Relaxed structures from a DFT study of an O vacancy holding one H in amorphous In-Ga-Zn oxide (In:Ga:Zn = 1:1:4)

They can include metastable forms and reference structures, such as a clean host or a free molecule. Learned potentials proposed many of the starting structures, and made any amorphous part.

A periodic cell (Ga12HIn12O83Zn48, charge +1), relaxed in r2SCAN:
156
Lattice="12.551 0 0 0 12.551 0 0 0 12.551" pbc="T T T"
O 7.024 9.262 0.032
O 0.681 8.765 0.188
O 0.672 4.465 0.337
O 10.52 6.156 0.458
In 0.208 6.617 0.481
O 8.678 11.891 0.514
In 6.955 5.954 0.631
O 10.266 2.872 0.695
O 5.614 11.922 0.738
Zn 2.097 3.215 0.848
Zn 3.941 5.722 0.851
Zn 2.11 9.991 0.928
Zn 9.257 1.232 1.027
O 5.535 2.407 0.955
O 0.574 11.325 1.089
O 7.97 4.329 1.404
O 10.145 9.687 1.482
Zn 3.882 12.439 1.459
O 2.749 1.49 1.577
Zn 9.915 4.602 1.593
Zn 9.986 7.742 1.642
Zn 0.994 0.606 1.666
Zn 12.104 9.674 1.762
O 5.359 6.391 1.925
O 8.12 7.259 1.907
Ga 6.962 2.959 2.044
O 3.162 4.349 1.963
Zn 6.969 8.87 2.036
Ga 9.194 11.092 2.149
O 11.989 7.615 2.227
O 7.824 1.364 2.412
O 3.199 10.807 2.381
Zn 6.578 12.379 2.415
In 4.211 2.586 2.738
O 10.05 0.006 2.845
O 7.545 10.671 2.928
O 4.92 0.552 3.22
O 5.945 3.44 3.517
Zn 2.39 5.013 3.537
O 10.139 5.112 3.495
O 5.717 8.547 3.493
O 0.813 0.574 3.592
Zn 8.44 6.275 3.628
Ga 5.39 6.714 3.747
O 12.471 10.471 3.728
Zn 4.265 9.647 3.857
Zn 11.62 12.312 3.898
In 1.887 11.174 3.973
In 11.616 6.755 4.053
Zn 8.886 0.864 4.266
O 9.718 7.618 4.273
O 2.96 3.155 4.386
O 0.881 5.738 4.423
O 3.755 6.176 4.588
O 6.863 6.067 4.658
O 2.599 9.314 4.713
Zn 1.861 1.673 4.859
Zn 9.752 3.843 4.947
Zn 7.063 10.485 4.895
Ga 4.716 0.141 5.002
O 8.451 2.468 5.21
Zn 6.534 2.806 5.231
O 5.166 10.908 5.219
O 11.636 3.233 5.313
O 2.886 12.514 5.307
Zn 2.318 7.562 5.396
Ga 12.16 9.817 5.451
O 10.349 10.1 5.507
O 8.122 12.04 5.531
O 10.827 0.424 5.565
O 12.523 8.029 5.556
Zn 3.862 4.413 5.654
Ga 9.283 8.632 5.699
O 5.64 1.278 6.055
In 0.393 4.583 6.08
O 7.527 9.014 6.079
Ga 11.765 1.722 6.376
Zn 7.098 5.38 6.44
Zn 9.77 11.633 6.518
O 5.556 4.091 6.573
O 1.037 1.46 6.675
O 8.992 4.644 6.688
O 0.446 10.913 6.711
O 2.243 4.152 6.848
Zn 7.192 0.476 6.918
Zn 1.9 12.188 7.048
Zn 4.667 10.601 7.123
O 2.13 7.25 7.328
O 9.706 7.902 7.302
O 11.949 5.738 7.517
Zn 9.943 6.054 7.524
Zn 0.184 7.627 7.47
O 5.022 8.764 7.539
Ga 6.774 8.217 7.596
Zn 9.19 3.023 7.803
O 11.085 2.373 7.965
O 6.08 11.791 8.015
Zn 1.951 2.609 8.137
O 7.087 6.463 8.055
O 8.27 1.316 8.329
Ga 4.829 3.822 8.276
Zn 2.231 5.564 8.251
O 3.332 11.661 8.259
O 10.192 11.101 8.381
O 3.832 2.29 8.482
Zn 12.21 10.77 8.474
Zn 3.724 7.811 8.567
O 4.081 5.486 8.748
Zn 4.711 0.584 8.798
O 11.959 8.791 8.778
In 9.804 9.008 9.026
O 7.511 9.114 9.134
Zn 9.306 0.003 9.366
Ga 6.687 10.784 9.411
O 0.981 1.553 9.53
O 1.234 4.482 9.479
Zn 8.04 5.542 9.541
Ga 11.727 1.893 9.612
O 8.726 3.749 9.645
O 9.985 6.275 9.553
O 5.987 3.868 9.729
In 11.815 5.225 9.66
Zn 7.318 2.32 9.803
O 2.47 8.736 9.839
H 10.777 0.67 10.178
In 3.104 10.749 10.226
O 0.557 10.862 10.215
Zn 5.289 5.751 10.274
O 5.023 7.633 10.396
O 5.681 1.227 10.477
O 5.24 10.773 10.501
O 8.027 11.538 10.458
In 0.457 8.73 10.612
O 11.344 3.378 10.656
O 0 6.704 10.933
Zn 6.8 8.209 10.896
Ga 1.97 1.497 11.097
O 9.875 8.909 11.083
Zn 1.908 4.901 11.212
O 7.753 6.516 11.296
Zn 9.443 3.206 11.38
Zn 9.756 6.963 11.415
Zn 3.397 7.891 11.449
O 2.914 3.04 11.525
O 2.642 12.397 11.459
In 5.06 2.979 11.563
O 8.14 1.829 11.713
Zn 0.583 11.851 11.807
In 6.915 0.172 11.875
Zn 8.823 10.195 12.03
O 5.282 5.027 12.097
O 3.496 9.662 12.237
O 2.515 6.404 12.293
O 0.502 1.358 12.363
Zn 5.319 10.183 12.401
Zn 12.014 3.024 12.52

A periodic cell (Ga12HIn12O83Zn48, charge +1), relaxed in HSE06:
156
Lattice="12.551 0 0 0 12.551 0 0 0 12.551" pbc="T T T"
O 6.999 9.257 0.022
O 0.676 8.769 0.192
O 0.67 4.481 0.347
O 10.509 6.165 0.456
In 0.194 6.627 0.481
O 8.679 11.889 0.51
In 6.951 5.947 0.635
O 10.271 2.879 0.689
O 5.625 11.938 0.727
Zn 2.099 3.218 0.848
Zn 3.94 5.711 0.861
Zn 2.107 10.007 0.919
Zn 9.262 1.236 1.021
O 5.531 2.417 0.953
O 0.575 11.332 1.075
O 7.96 4.321 1.377
O 10.139 9.684 1.489
Zn 3.908 12.451 1.495
O 2.76 1.494 1.584
Zn 9.904 4.604 1.595
Zn 9.981 7.739 1.643
Zn 1.011 0.604 1.656
Zn 12.096 9.674 1.743
O 5.365 6.378 1.927
O 8.114 7.254 1.91
Ga 6.96 2.958 2.036
O 3.153 4.347 1.974
Zn 6.967 8.865 2.035
Ga 9.194 11.094 2.139
O 11.987 7.605 2.223
O 7.83 1.371 2.397
O 3.195 10.817 2.387
Zn 6.594 12.385 2.403
In 4.214 2.601 2.735
O 10.051 12.548 2.845
O 7.551 10.673 2.924
O 4.935 0.565 3.218
O 5.947 3.435 3.505
O 10.123 5.111 3.494
O 5.693 8.54 3.472
O 0.82 0.563 3.581
Zn 2.377 5.006 3.554
Zn 8.435 6.282 3.637
Ga 5.388 6.713 3.743
O 12.487 10.464 3.731
Zn 4.277 9.679 3.847
Zn 11.627 12.302 3.89
In 11.617 6.749 4.04
In 1.888 11.177 3.966
Zn 8.901 0.859 4.272
O 9.731 7.597 4.301
O 2.974 3.148 4.388
O 0.805 5.651 4.382
O 3.747 6.183 4.595
O 6.851 6.072 4.663
O 2.619 9.345 4.731
Zn 1.865 1.663 4.846
Zn 7.082 10.491 4.9
Ga 4.723 0.144 4.992
Zn 9.759 3.844 4.955
O 8.454 2.469 5.191
Zn 6.539 2.801 5.217
O 5.185 10.92 5.215
O 11.635 3.225 5.337
O 2.896 12.505 5.29
Ga 12.179 9.793 5.444
Zn 2.429 7.608 5.454
O 12.531 8.008 5.546
O 10.372 10.072 5.525
O 8.139 12.038 5.541
O 10.848 0.412 5.561
Zn 3.861 4.405 5.663
Ga 9.296 8.618 5.716
O 5.651 1.273 6.038
In 0.373 4.588 6.085
O 7.538 9.007 6.072
Ga 11.771 1.709 6.377
Zn 7.095 5.383 6.447
Zn 9.794 11.619 6.505
O 5.557 4.084 6.578
O 1.04 1.437 6.661
O 8.994 4.645 6.696
O 0.451 10.886 6.714
O 2.217 4.148 6.843
Zn 7.192 0.473 6.916
Zn 1.908 12.155 7.023
Zn 4.679 10.601 7.119
O 9.674 7.899 7.331
O 2.153 7.258 7.35
O 11.959 5.737 7.529
Zn 9.956 6.051 7.538
Zn 0.2 7.626 7.463
O 5.03 8.762 7.531
Ga 6.783 8.221 7.593
Zn 9.194 3.024 7.819
O 11.076 2.339 7.961
O 6.08 11.793 8.018
Zn 1.975 2.572 8.093
O 7.085 6.47 8.059
Zn 2.246 5.551 8.248
O 8.263 1.313 8.333
Ga 4.843 3.81 8.282
O 3.33 11.649 8.257
O 10.181 11.098 8.385
O 3.846 2.279 8.467
Zn 12.197 10.752 8.471
Zn 3.743 7.829 8.597
O 4.087 5.461 8.747
Zn 4.708 0.57 8.818
O 11.952 8.776 8.781
In 9.803 9.024 9.025
O 7.5 9.124 9.131
Zn 9.3 0.004 9.37
Ga 6.679 10.787 9.411
O 0.983 1.594 9.524
O 1.231 4.539 9.511
Zn 8.04 5.539 9.545
Ga 11.732 1.912 9.607
O 8.712 3.743 9.649
O 9.987 6.24 9.563
O 5.979 3.853 9.744
In 11.829 5.252 9.679
Zn 7.317 2.314 9.81
O 2.454 8.758 9.851
H 10.799 0.68 10.196
In 3.098 10.752 10.22
O 0.51 10.856 10.223
Zn 5.262 5.742 10.286
O 4.996 7.628 10.393
O 5.677 1.227 10.5
O 5.223 10.77 10.48
O 8.009 11.543 10.46
O 11.344 3.394 10.643
In 0.447 8.745 10.618
Zn 6.782 8.199 10.882
O 12.518 6.74 10.953
Ga 1.968 1.519 11.084
O 9.842 8.909 11.066
Zn 1.912 4.912 11.24
O 7.731 6.512 11.3
Zn 9.446 3.204 11.375
Zn 9.745 6.964 11.405
O 2.609 12.404 11.408
O 2.922 3.043 11.531
Zn 3.379 7.912 11.461
In 5.059 2.979 11.571
O 8.155 1.813 11.706
Zn 0.572 11.876 11.793
In 6.924 0.182 11.876
Zn 8.79 10.192 12.02
O 5.277 5.022 12.102
O 3.491 9.685 12.233
O 2.515 6.421 12.313
O 0.517 1.387 12.361
Zn 5.314 10.21 12.383
Zn 12.012 3.044 12.506

A periodic cell (Ga12HIn12O83Zn48, net moment 1 μB), relaxed in r2SCAN:
156
Lattice="12.551 0 0 0 12.551 0 0 0 12.551" pbc="T T T"
O 6.925 9.231 0.087
O 0.595 8.737 0.166
O 0.632 4.481 0.312
O 10.502 6.155 0.432
In 0.193 6.607 0.456
In 6.96 5.974 0.573
O 8.831 11.792 0.588
O 10.328 2.812 0.74
Zn 1.869 10.129 0.731
O 5.607 11.946 0.661
Zn 3.782 0.058 0.754
O 5.428 2.466 0.814
Zn 2.079 3.289 0.822
Zn 3.94 5.734 0.8
O 0.166 11.329 0.963
O 7.991 4.251 1.099
Zn 9.551 1.11 1.236
O 2.71 1.585 1.473
Zn 1.139 0.377 1.605
Zn 9.904 4.578 1.564
Zn 9.974 7.687 1.614
O 7.659 1.261 1.748
Ga 6.933 2.95 1.84
O 10.108 9.593 1.796
Zn 12.054 9.666 1.85
O 3.165 4.397 1.949
O 5.374 6.414 1.868
O 8.101 7.239 1.932
O 2.759 11.326 1.951
Zn 6.892 8.841 2.089
O 12.011 7.594 2.234
Ga 9.154 11.052 2.255
Zn 6.435 12.333 2.416
In 4.197 2.539 2.665
O 10.01 0.015 2.956
O 7.477 10.71 3.01
O 4.94 0.589 3.288
O 5.973 3.431 3.337
O 10.168 5.176 3.425
Zn 2.412 5.013 3.542
O 0.861 0.584 3.554
O 5.737 8.446 3.607
Zn 8.474 6.326 3.664
Ga 5.414 6.604 3.707
O 0.034 10.511 3.795
In 2.071 11.17 3.873
Zn 11.704 12.336 3.89
In 11.64 6.802 4.076
O 3.005 3.146 4.353
O 9.747 7.579 4.447
Zn 9.096 0.84 4.547
O 0.952 5.841 4.481
O 6.888 5.949 4.616
O 3.79 6.14 4.571
O 8.462 2.584 4.713
O 2.67 9.303 4.689
Zn 4.527 9.351 4.667
Zn 1.894 1.663 4.803
Zn 9.808 3.906 4.901
Zn 7.186 10.629 5.002
Ga 4.766 0.194 5.056
Zn 6.57 2.831 5.066
O 11.694 3.296 5.231
Zn 2.148 7.54 5.336
O 2.937 12.492 5.318
O 5.286 10.988 5.417
Ga 12.229 9.921 5.527
O 10.884 0.478 5.613
Zn 3.887 4.406 5.636
O 0.01 8.113 5.581
O 10.406 10.192 5.611
O 8.232 12.096 5.735
Ga 9.347 8.713 5.783
O 5.768 1.341 6.023
In 0.406 4.63 6.117
O 7.566 9.061 6.083
Ga 11.837 1.82 6.355
Zn 7.124 5.374 6.434
O 5.607 4.069 6.503
O 1.094 1.52 6.636
O 9.032 4.628 6.672
Zn 9.881 11.706 6.743
O 2.273 4.174 6.82
O 0.461 10.979 6.838
Zn 7.209 0.571 7.057
Zn 1.923 12.257 7.058
O 2.127 7.302 7.309
Zn 4.711 10.732 7.336
O 9.708 7.984 7.397
O 5.015 8.807 7.38
O 11.934 5.824 7.486
Zn 9.913 6.114 7.517
Zn 0.178 7.699 7.521
Ga 6.787 8.276 7.595
O 11.252 2.639 7.916
Zn 9.305 3.113 7.934
O 7.117 6.508 8.012
Zn 1.997 2.667 8.163
Ga 4.897 3.786 8.208
Zn 2.295 5.613 8.213
O 6.093 11.926 8.158
O 8.431 1.376 8.316
O 3.307 11.733 8.33
O 3.879 2.29 8.524
Zn 3.7 7.953 8.51
O 4.137 5.443 8.645
Zn 12.258 10.894 8.63
O 10.229 11.229 8.589
O 11.953 8.89 8.816
Zn 4.674 0.592 9.087
In 9.795 9.138 9.094
O 7.485 9.176 9.136
O 1.252 4.515 9.398
O 1.039 1.532 9.481
Ga 11.755 1.858 9.538
Zn 8.022 5.586 9.544
O 9.995 6.265 9.539
Ga 6.681 10.862 9.521
In 11.812 5.197 9.618
O 8.746 3.827 9.725
O 6.041 3.87 9.668
Zn 7.388 2.312 9.752
O 2.424 8.754 9.802
Zn 9.436 0.143 9.856
Zn 5.262 5.774 10.188
O 4.968 7.654 10.29
In 2.958 10.807 10.278
O 5.125 10.611 10.402
O 0.68 10.941 10.361
O 5.845 1.275 10.593
O 11.41 3.348 10.646
In 0.442 8.738 10.623
O 7.969 11.493 10.63
O 0.002 6.684 10.895
Zn 6.714 8.258 10.879
Ga 1.93 1.457 11.099
O 9.866 8.913 11.144
O 8.633 1.493 11.236
Zn 1.874 4.927 11.163
H 10.728 12.219 11.15
O 7.729 6.599 11.257
O 3.099 0.091 11.373
In 4.96 3.032 11.434
Zn 9.526 3.181 11.405
Zn 9.755 6.96 11.375
Zn 3.374 7.932 11.406
O 2.831 3.09 11.462
Zn 12.177 11.936 11.77
O 5.264 5.077 12.011
Zn 8.744 10.183 12.037
In 7.127 0.358 12.131
O 2.509 6.425 12.248
O 3.401 9.703 12.218
O 0.5 1.267 12.309
Zn 5.261 10.233 12.338
Zn 12.069 2.946 12.498

A periodic cell (Ga12HIn12O83Zn48, net moment 1 μB), relaxed in HSE06:
156
Lattice="12.551 0 0 0 12.551 0 0 0 12.551" pbc="T T T"
O 6.906 9.226 0.078
O 0.587 8.74 0.168
O 0.633 4.494 0.322
O 10.498 6.166 0.433
In 0.182 6.615 0.455
In 6.958 5.97 0.581
O 8.819 11.789 0.585
O 5.609 11.957 0.643
Zn 3.781 0.063 0.749
O 10.324 2.821 0.728
Zn 1.87 10.139 0.722
O 5.417 2.486 0.822
Zn 2.087 3.294 0.823
Zn 3.941 5.728 0.812
O 0.178 11.333 0.959
O 7.977 4.264 1.128
Zn 9.54 1.117 1.229
O 2.719 1.59 1.475
Zn 1.145 0.385 1.6
Zn 9.898 4.584 1.562
Zn 9.972 7.691 1.616
O 7.65 1.269 1.728
Ga 6.923 2.952 1.839
O 10.103 9.597 1.813
Zn 12.043 9.67 1.831
O 5.382 6.411 1.871
O 8.101 7.24 1.934
O 3.159 4.396 1.959
O 2.763 11.327 1.954
Zn 6.89 8.837 2.085
O 12.014 7.585 2.233
Ga 9.148 11.059 2.249
Zn 6.433 12.337 2.397
In 4.195 2.543 2.667
O 10.005 0.017 2.948
O 7.478 10.717 3.007
O 4.944 0.595 3.281
O 5.97 3.414 3.34
O 10.171 5.177 3.427
O 0.857 0.586 3.542
Zn 2.413 5.009 3.559
O 5.723 8.442 3.593
Zn 8.475 6.333 3.67
Ga 5.414 6.603 3.708
O 0.035 10.517 3.801
In 2.058 11.171 3.855
Zn 11.701 12.338 3.881
In 11.643 6.8 4.066
O 3.01 3.14 4.354
O 0.932 5.831 4.484
O 9.764 7.552 4.485
Zn 9.108 0.832 4.556
O 6.885 5.959 4.619
O 3.793 6.133 4.571
Zn 4.519 9.367 4.637
O 8.475 2.575 4.729
O 2.663 9.31 4.662
Zn 1.896 1.653 4.793
Zn 9.815 3.906 4.904
Ga 4.766 0.185 5.039
Zn 7.191 10.621 5.004
Zn 6.578 2.813 5.062
O 11.708 3.296 5.244
Zn 2.141 7.556 5.342
O 2.938 12.475 5.295
O 5.287 10.985 5.41
Ga 12.234 9.914 5.522
O 10.899 0.474 5.611
Zn 3.893 4.399 5.64
O 0.014 8.11 5.576
O 10.415 10.17 5.623
O 8.241 12.084 5.739
Ga 9.356 8.698 5.803
O 5.769 1.323 6.006
In 0.398 4.64 6.121
O 7.577 9.05 6.084
Ga 11.847 1.815 6.353
Zn 7.125 5.373 6.437
O 5.611 4.06 6.513
O 1.099 1.499 6.626
O 9.039 4.632 6.676
Zn 9.896 11.697 6.732
O 2.254 4.167 6.815
O 0.462 10.958 6.842
Zn 1.929 12.226 7.034
Zn 7.206 0.555 7.051
O 2.134 7.303 7.313
Zn 4.719 10.734 7.334
O 9.7 7.986 7.426
O 5.027 8.813 7.397
O 11.946 5.824 7.496
Zn 9.926 6.114 7.53
Zn 0.184 7.704 7.522
Ga 6.794 8.276 7.598
O 11.254 2.622 7.908
Zn 9.309 3.107 7.938
O 7.122 6.511 8.014
Zn 2.023 2.635 8.128
Ga 4.907 3.784 8.217
Zn 2.304 5.603 8.204
O 6.091 11.926 8.164
O 8.417 1.374 8.314
O 3.303 11.723 8.328
O 3.897 2.283 8.507
Zn 3.707 7.96 8.516
O 4.139 5.43 8.646
Zn 12.255 10.879 8.634
O 10.227 11.221 8.587
O 11.953 8.882 8.835
Zn 4.673 0.585 9.099
O 7.48 9.182 9.135
In 9.798 9.154 9.098
O 1.252 4.562 9.422
O 1.055 1.562 9.485
Ga 11.777 1.882 9.535
Zn 8.026 5.578 9.55
O 10.001 6.229 9.549
Ga 6.67 10.855 9.52
In 11.831 5.221 9.633
O 8.733 3.813 9.718
O 6.03 3.866 9.685
Zn 9.415 0.142 9.843
Zn 7.383 2.306 9.755
O 2.421 8.763 9.806
Zn 5.24 5.771 10.201
O 4.961 7.652 10.297
In 2.953 10.811 10.273
O 5.111 10.619 10.389
O 0.687 10.935 10.36
O 5.838 1.285 10.612
O 11.417 3.368 10.634
In 0.455 8.743 10.629
O 7.948 11.496 10.629
O 12.529 6.711 10.912
Zn 6.716 8.242 10.872
Ga 1.938 1.473 11.101
O 9.829 8.912 11.131
O 8.625 1.488 11.239
Zn 1.882 4.933 11.185
H 10.727 12.234 11.158
O 7.72 6.585 11.267
O 3.087 0.092 11.364
In 4.967 3.04 11.447
Zn 9.54 3.162 11.38
Zn 9.751 6.96 11.367
Zn 3.37 7.945 11.411
O 2.847 3.096 11.468
Zn 12.193 11.944 11.764
O 5.264 5.078 12.021
Zn 8.713 10.185 12.029
In 7.127 0.358 12.123
O 3.395 9.72 12.206
O 0.512 1.292 12.308
O 2.512 6.438 12.262
Zn 5.257 10.246 12.322
Zn 12.065 2.965 12.49

A periodic cell (Ga12HIn12O83Zn48, charge -1), relaxed in r2SCAN:
156
Lattice="12.551 0 0 0 12.551 0 0 0 12.551" pbc="T T T"
O 0.617 8.71 0.119
O 6.542 8.798 0.223
O 0.638 4.466 0.298
O 10.511 6.185 0.421
In 0.167 6.605 0.42
O 8.636 11.905 0.549
In 6.948 6.081 0.612
O 10.29 2.869 0.709
O 5.601 11.934 0.662
Zn 2.078 3.248 0.804
Zn 3.951 5.71 0.836
Zn 1.95 10.048 0.755
Zn 3.721 12.493 0.817
O 5.498 2.41 0.92
Zn 9.185 1.278 0.997
O 0.36 11.291 0.989
O 7.931 4.391 1.395
O 10.123 9.736 1.446
O 2.692 1.525 1.484
Zn 9.889 4.607 1.548
Zn 1.028 0.475 1.596
Zn 9.966 7.778 1.574
Zn 12.079 9.686 1.842
O 3.157 4.341 1.942
Ga 6.922 2.998 2.003
O 5.357 6.347 1.955
O 8.147 7.277 1.967
O 2.994 11.068 2.023
Zn 6.842 8.808 2.147
O 11.961 7.646 2.208
Ga 9.103 11.087 2.172
O 7.766 1.375 2.384
Zn 6.451 12.396 2.368
In 4.171 2.488 2.694
O 7.46 10.663 2.947
O 10.018 12.49 2.919
O 4.902 0.545 3.276
O 10.191 5.134 3.45
O 0.838 0.551 3.535
O 5.875 3.436 3.474
Zn 2.412 4.969 3.536
Zn 8.478 6.269 3.637
O 5.764 8.39 3.711
O 0.018 10.483 3.743
Ga 5.418 6.545 3.778
In 2.042 11.157 3.821
Zn 11.653 12.322 3.901
In 11.623 6.773 4.035
Zn 8.866 0.887 4.232
O 9.736 7.6 4.346
O 2.948 3.108 4.357
O 0.936 5.808 4.434
Zn 4.435 9.339 4.543
O 6.92 5.918 4.649
O 3.772 6.088 4.6
O 2.599 9.264 4.667
Zn 1.848 1.623 4.824
Zn 9.801 3.858 4.91
Zn 7.149 10.564 4.942
Ga 4.737 0.143 5.036
O 8.454 2.529 5.086
Zn 6.532 2.811 5.167
O 11.702 3.246 5.198
Zn 2.156 7.482 5.315
O 2.905 12.452 5.295
O 5.249 10.93 5.361
O 12.543 8.06 5.547
Ga 12.241 9.871 5.471
O 10.417 10.146 5.495
O 10.9 0.465 5.596
Zn 3.867 4.331 5.646
O 8.184 12.095 5.571
Ga 9.357 8.68 5.732
O 5.677 1.292 6.063
In 0.395 4.591 6.074
O 7.603 9.074 6.112
Ga 11.811 1.797 6.375
Zn 7.147 5.336 6.458
Zn 9.844 11.682 6.545
O 5.58 4.075 6.561
O 1.078 1.472 6.656
O 9.057 4.656 6.664
O 2.246 4.145 6.818
O 0.506 10.902 6.778
Zn 7.233 0.534 6.957
Zn 1.929 12.212 7.041
O 2.135 7.256 7.281
O 9.778 7.944 7.33
Zn 4.744 10.655 7.285
O 5.047 8.753 7.397
O 11.977 5.781 7.488
Zn 9.964 6.085 7.52
Zn 0.194 7.66 7.483
Ga 6.813 8.246 7.596
Zn 9.289 3.068 7.836
O 11.261 2.671 7.912
O 7.146 6.487 8.022
O 6.137 11.846 8.075
Zn 1.905 2.646 8.207
Zn 2.252 5.577 8.203
O 8.341 1.386 8.289
Ga 4.833 3.812 8.254
O 3.36 11.7 8.297
O 10.263 11.111 8.38
O 3.819 2.3 8.459
Zn 3.764 7.809 8.492
Zn 12.287 10.835 8.559
O 4.102 5.488 8.694
O 11.999 8.837 8.797
Zn 4.707 0.618 8.868
In 9.834 9.088 9.029
O 7.537 9.14 9.138
Zn 9.63 0.18 9.436
O 1.281 4.448 9.412
O 0.946 1.512 9.519
Zn 8.054 5.557 9.541
O 10.023 6.228 9.536
Ga 6.823 10.859 9.454
Ga 11.585 1.714 9.551
O 8.72 3.766 9.646
In 11.83 5.117 9.603
O 5.983 3.87 9.712
O 2.516 8.738 9.746
Zn 7.347 2.317 9.773
Zn 5.297 5.751 10.246
O 5.035 7.635 10.258
In 3.071 10.8 10.256
O 0.742 10.901 10.276
O 8.196 11.656 10.396
O 5.742 1.253 10.459
O 5.353 10.744 10.528
O 11.367 3.313 10.629
In 0.547 8.688 10.564
O 0.075 6.628 10.848
Zn 6.775 8.261 10.903
Ga 1.91 1.429 11.086
O 9.889 8.907 11.074
Zn 1.903 4.912 11.165
Zn 9.496 3.133 11.328
O 7.764 6.552 11.256
O 3.013 0.021 11.444
Zn 9.758 6.967 11.356
Zn 3.445 7.893 11.366
O 2.868 3.035 11.481
In 5.027 2.987 11.533
H 10.788 11.684 11.458
In 6.965 0.131 11.826
O 8.118 1.868 11.778
Zn 12.369 11.829 11.757
Zn 9.614 10.583 11.961
O 5.298 5.05 12.071
O 3.401 9.691 12.122
O 2.562 6.408 12.236
O 0.453 1.244 12.312
Zn 5.252 10.144 12.445
Zn 12.031 2.952 12.468

A periodic cell (Ga12HIn12O83Zn48, charge -1), relaxed in HSE06:
156
Lattice="12.551 0 0 0 12.551 0 0 0 12.551" pbc="T T T"
O 0.614 8.7 0.114
O 6.557 8.849 0.209
O 0.638 4.48 0.307
O 10.51 6.193 0.419
In 0.152 6.61 0.413
O 8.643 11.911 0.549
In 6.955 6.045 0.618
O 5.607 11.95 0.641
O 10.296 2.878 0.708
Zn 1.944 10.055 0.743
Zn 2.087 3.257 0.803
Zn 3.958 5.7 0.84
Zn 3.724 12.504 0.806
O 5.493 2.42 0.92
Zn 9.187 1.287 0.997
O 0.35 11.286 0.982
O 7.931 4.373 1.399
O 2.697 1.532 1.482
O 10.11 9.738 1.452
Zn 1.038 0.467 1.589
Zn 9.89 4.607 1.558
Zn 9.959 7.778 1.569
Zn 12.063 9.691 1.839
O 3.155 4.341 1.949
O 5.372 6.349 1.944
Ga 6.916 2.988 2.005
O 8.144 7.265 1.96
O 2.97 11.089 2.015
Zn 6.833 8.797 2.13
O 11.96 7.642 2.204
Ga 9.097 11.097 2.17
O 7.761 1.37 2.374
Zn 6.445 12.393 2.356
In 4.169 2.49 2.69
O 7.462 10.669 2.947
O 10.016 12.486 2.927
O 4.902 0.551 3.27
O 0.84 0.546 3.526
O 5.869 3.426 3.467
Zn 2.414 4.966 3.548
O 10.196 5.142 3.455
Zn 8.479 6.283 3.645
O 5.744 8.386 3.689
O 0.02 10.484 3.75
Ga 5.417 6.545 3.769
In 2.034 11.156 3.81
Zn 11.655 12.328 3.902
In 11.625 6.779 4.024
Zn 8.861 0.884 4.233
O 2.953 3.102 4.353
O 0.917 5.802 4.431
O 9.749 7.587 4.375
Zn 4.442 9.355 4.536
O 6.914 5.925 4.647
O 3.775 6.083 4.592
O 2.602 9.269 4.639
Zn 1.852 1.614 4.818
Zn 9.811 3.863 4.923
Zn 7.161 10.566 4.947
Ga 4.737 0.139 5.023
O 8.457 2.537 5.059
Zn 6.535 2.805 5.158
O 11.715 3.252 5.218
Zn 2.151 7.499 5.319
O 2.908 12.437 5.277
O 5.255 10.934 5.361
O 12.544 8.058 5.542
Ga 12.246 9.867 5.472
O 10.426 10.13 5.515
O 10.925 0.463 5.605
Zn 3.873 4.327 5.644
O 8.194 12.095 5.582
Ga 9.365 8.67 5.751
O 5.684 1.283 6.041
In 0.394 4.606 6.075
O 7.61 9.063 6.107
Ga 11.826 1.798 6.381
Zn 7.146 5.342 6.459
Zn 9.861 11.682 6.539
O 5.582 4.069 6.567
O 1.087 1.464 6.652
O 9.059 4.656 6.674
O 2.233 4.145 6.808
O 0.511 10.883 6.785
Zn 7.226 0.528 6.96
Zn 1.933 12.196 7.024
O 2.135 7.259 7.282
Zn 4.751 10.662 7.292
O 9.767 7.947 7.356
O 5.056 8.761 7.408
O 11.985 5.778 7.494
Zn 9.973 6.085 7.533
Zn 0.194 7.662 7.484
Ga 6.819 8.252 7.602
O 11.262 2.657 7.912
Zn 9.296 3.066 7.855
O 7.154 6.495 8.022
O 6.134 11.853 8.085
Zn 1.918 2.639 8.2
Zn 2.264 5.57 8.19
O 8.333 1.384 8.293
Ga 4.84 3.811 8.258
O 3.353 11.695 8.3
O 10.26 11.111 8.387
O 3.829 2.3 8.454
Zn 3.772 7.818 8.497
Zn 12.281 10.821 8.562
O 4.105 5.481 8.692
O 11.993 8.829 8.813
Zn 4.697 0.61 8.895
In 9.83 9.108 9.03
O 7.531 9.152 9.136
Zn 9.617 0.177 9.45
O 1.285 4.47 9.419
O 0.951 1.526 9.526
Zn 8.055 5.552 9.544
O 10.031 6.189 9.545
Ga 6.806 10.859 9.46
Ga 11.596 1.725 9.556
In 11.848 5.126 9.61
O 8.709 3.759 9.651
O 5.972 3.863 9.721
O 2.512 8.74 9.75
Zn 7.343 2.314 9.777
Zn 5.274 5.743 10.258
O 5.034 7.627 10.267
In 3.056 10.8 10.252
O 0.743 10.889 10.278
O 8.168 11.655 10.407
O 5.739 1.258 10.481
O 5.317 10.742 10.497
O 11.374 3.329 10.623
In 0.556 8.686 10.565
O 0.069 6.638 10.854
Zn 6.777 8.245 10.912
Ga 1.909 1.436 11.091
O 9.851 8.899 11.06
Zn 1.904 4.918 11.175
Zn 9.505 3.129 11.321
O 7.757 6.534 11.271
Zn 9.754 6.96 11.344
O 2.998 0.019 11.434
Zn 3.446 7.904 11.37
H 10.779 11.666 11.429
O 2.874 3.034 11.484
In 5.024 2.986 11.538
In 6.978 0.146 11.832
O 8.131 1.861 11.776
Zn 12.368 11.831 11.751
Zn 9.598 10.572 11.964
O 5.303 5.036 12.077
O 3.394 9.703 12.116
O 2.576 6.411 12.237
O 0.457 1.257 12.315
Zn 5.247 10.165 12.413
Zn 12.033 2.966 12.461
